Relaxed surfaces of Rh3Ru4 (P-3m1)

Miller indices refer to the conventional cell with roughly a = 2.7 Å, c = 15.1 Å. A slab's termination, or an adsorbate's site, needn't be the most stable one. Unless it was free, the lattice is the bulk crystal's, which may come from another functional.

A (0001) slab (Rh3Ru4), relaxed in RPBE with the first 4 atoms held:
7
Lattice="2.7291 0 0 -1.3645 2.3635 0 0 0 27.4863" pbc="T T F"
Rh 0 0 6.024
Rh 0 1.576 8.24
Ru 1.365 0.788 10.405
Ru 0 1.576 12.541
Ru 1.365 0.788 14.716
Ru 0 1.576 16.838
Rh 1.365 0.788 18.999

A (0001) slab with H added as an adsorbate (HRh21Ru28), relaxed in RPBE with the first 28 atoms held:
50
Lattice="-1.3645 7.0904 0 -6.8227 2.3635 0 0 0 27.4863" pbc="T T F"
Rh -1.365 0.788 6.001
Rh -5.458 3.151 6.001
Rh -2.729 3.151 6.001
Rh -6.823 5.515 6.001
Rh -4.094 5.515 6.001
Rh -1.365 5.515 6.001
Rh -5.458 7.878 6.001
Ru -2.729 1.576 8.161
Ru -6.823 3.939 8.161
Ru -4.094 3.939 8.161
Ru -1.365 3.939 8.161
Ru -5.458 6.303 8.161
Ru -2.729 6.303 8.161
Ru -6.823 8.666 8.161
Ru -1.365 0.788 10.284
Ru -5.458 3.151 10.284
Ru -2.729 3.151 10.284
Ru -6.823 5.515 10.284
Ru -4.094 5.515 10.284
Ru -1.365 5.515 10.284
Ru -5.458 7.878 10.284
Ru -2.729 1.576 12.445
Ru -6.823 3.939 12.445
Ru -4.094 3.939 12.445
Ru -1.365 3.939 12.445
Ru -5.458 6.303 12.445
Ru -2.729 6.303 12.445
Ru -6.823 8.666 12.445
Ru -1.365 0.788 14.593
Ru -2.73 3.15 14.594
Ru -5.459 3.152 14.594
Ru -6.822 5.513 14.592
Ru -4.092 5.515 14.594
Ru -1.367 5.515 14.592
Ru -5.457 7.88 14.592
Rh -2.728 1.575 16.765
Rh -6.823 3.939 16.765
Rh -4.094 3.939 16.756
Rh -1.363 3.94 16.751
Rh -5.46 6.303 16.751
Rh -2.729 6.303 16.765
Rh -6.822 8.664 16.751
Rh -4.108 2.372 18.971
Rh -1.362 2.396 19.005
Rh -5.443 4.735 18.971
Rh -2.73 4.71 18.971
Rh -6.823 7.09 18.969
Rh -4.123 7.076 19.005
Rh -8.161 9.436 19.005
H -1.365 0.788 19.918

A (0001) slab with H added as an adsorbate (HRh21Ru28), relaxed in RPBE with the first 28 atoms held:
50
Lattice="-1.3645 7.0904 0 -6.8227 2.3635 0 0 0 27.4863" pbc="T T F"
Rh -1.365 0.788 6.001
Rh -5.458 3.151 6.001
Rh -2.729 3.151 6.001
Rh -6.823 5.515 6.001
Rh -4.094 5.515 6.001
Rh -1.365 5.515 6.001
Rh -5.458 7.878 6.001
Ru -2.729 1.576 8.161
Ru -6.823 3.939 8.161
Ru -4.094 3.939 8.161
Ru -1.365 3.939 8.161
Ru -5.458 6.303 8.161
Ru -2.729 6.303 8.161
Ru -6.823 8.666 8.161
Ru -1.365 0.788 10.284
Ru -5.458 3.151 10.284
Ru -2.729 3.151 10.284
Ru -6.823 5.515 10.284
Ru -4.094 5.515 10.284
Ru -1.365 5.515 10.284
Ru -5.458 7.878 10.284
Ru -2.729 1.576 12.445
Ru -6.823 3.939 12.445
Ru -4.094 3.939 12.445
Ru -1.365 3.939 12.445
Ru -5.458 6.303 12.445
Ru -2.729 6.303 12.445
Ru -6.823 8.666 12.445
Ru -1.365 0.788 14.592
Ru -5.458 3.151 14.595
Ru -2.728 3.152 14.592
Ru -6.823 5.514 14.592
Ru -4.094 5.515 14.595
Ru -1.364 5.515 14.595
Ru -5.458 7.878 14.595
Rh -2.728 1.574 16.757
Rh -6.822 3.941 16.757
Rh -4.093 3.939 16.757
Rh -1.366 3.939 16.757
Rh -5.458 6.302 16.757
Rh -2.73 6.303 16.757
Rh -6.823 8.666 16.763
Rh -0.024 0.016 19.008
Rh -4.068 2.376 19.008
Rh -1.365 2.363 18.969
Rh -5.459 4.742 18.967
Rh -2.741 4.719 18.967
Rh -6.825 7.062 19.008
Rh -4.08 7.084 18.967
H -6.823 8.666 19.928

A (0001) slab with H added as an adsorbate (HRh21Ru28), relaxed in RPBE with the first 28 atoms held:
50
Lattice="-1.3645 7.0904 0 -6.8227 2.3635 0 0 0 27.4863" pbc="T T F"
Rh 0 0 6.024
Rh -4.094 2.363 6.024
Rh -1.365 2.363 6.024
Rh -5.458 4.727 6.024
Rh -2.729 4.727 6.024
Rh -6.823 7.09 6.024
Rh -4.094 7.09 6.024
Rh -2.729 1.576 8.24
Rh -6.823 3.939 8.24
Rh -4.094 3.939 8.24
Rh -1.365 3.939 8.24
Rh -5.458 6.303 8.24
Rh -2.729 6.303 8.24
Rh -6.823 8.666 8.24
Ru -1.365 0.788 10.405
Ru -5.458 3.151 10.405
Ru -2.729 3.151 10.405
Ru -6.823 5.515 10.405
Ru -4.094 5.515 10.405
Ru -1.365 5.515 10.405
Ru -5.458 7.878 10.405
Ru -2.729 1.576 12.541
Ru -6.823 3.939 12.541
Ru -4.094 3.939 12.541
Ru -1.365 3.939 12.541
Ru -5.458 6.303 12.541
Ru -2.729 6.303 12.541
Ru -6.823 8.666 12.541
Ru -1.366 0.787 14.715
Ru -5.459 3.152 14.715
Ru -2.728 3.151 14.715
Ru -6.823 5.515 14.707
Ru -4.092 5.514 14.715
Ru -1.365 5.516 14.715
Ru -5.459 7.877 14.715
Ru -2.728 1.574 16.837
Ru -6.827 3.943 16.837
Ru -4.093 3.941 16.837
Ru -1.359 3.941 16.837
Ru -5.459 6.297 16.837
Ru -2.729 6.303 16.84
Ru -6.825 8.666 16.837
Rh -1.353 0.781 18.989
Rh -5.471 3.16 19.011
Rh -2.715 3.158 19.011
Rh -6.823 5.515 18.984
Rh -4.093 5.528 18.989
Rh -1.377 5.509 18.989
Rh -5.459 7.862 19.011
H -4.094 2.363 19.992

A (0001) slab with H added as an adsorbate (HRh21Ru28), relaxed in RPBE with the first 28 atoms held:
50
Lattice="-1.3645 7.0904 0 -6.8227 2.3635 0 0 0 27.4863" pbc="T T F"
Rh 0 0 6.024
Rh -4.094 2.363 6.024
Rh -1.365 2.363 6.024
Rh -5.458 4.727 6.024
Rh -2.729 4.727 6.024
Rh -6.823 7.09 6.024
Rh -4.094 7.09 6.024
Rh -2.729 1.576 8.24
Rh -6.823 3.939 8.24
Rh -4.094 3.939 8.24
Rh -1.365 3.939 8.24
Rh -5.458 6.303 8.24
Rh -2.729 6.303 8.24
Rh -6.823 8.666 8.24
Ru -1.365 0.788 10.405
Ru -5.458 3.151 10.405
Ru -2.729 3.151 10.405
Ru -6.823 5.515 10.405
Ru -4.094 5.515 10.405
Ru -1.365 5.515 10.405
Ru -5.458 7.878 10.405
Ru -2.729 1.576 12.541
Ru -6.823 3.939 12.541
Ru -4.094 3.939 12.541
Ru -1.365 3.939 12.541
Ru -5.458 6.303 12.541
Ru -2.729 6.303 12.541
Ru -6.823 8.666 12.541
Ru -1.366 0.788 14.708
Ru -2.725 3.149 14.71
Ru -5.458 3.151 14.725
Ru -6.822 5.52 14.71
Ru -4.093 5.516 14.708
Ru -1.369 5.513 14.71
Ru -5.458 7.877 14.708
Ru -2.733 1.57 16.841
Ru -6.845 3.955 16.819
Ru -4.069 3.95 16.819
Ru -5.451 6.302 16.841
Ru -2.732 6.309 16.841
Ru -6.825 8.639 16.819
Ru -1.365 3.939 16.866
Rh -1.369 0.791 18.99
Rh -5.458 3.151 18.993
Rh -2.727 3.152 18.991
Rh -6.825 5.516 18.991
Rh -4.088 5.517 18.99
Rh -1.365 5.512 18.991
Rh -5.459 7.872 18.99
H -5.458 3.151 20.583
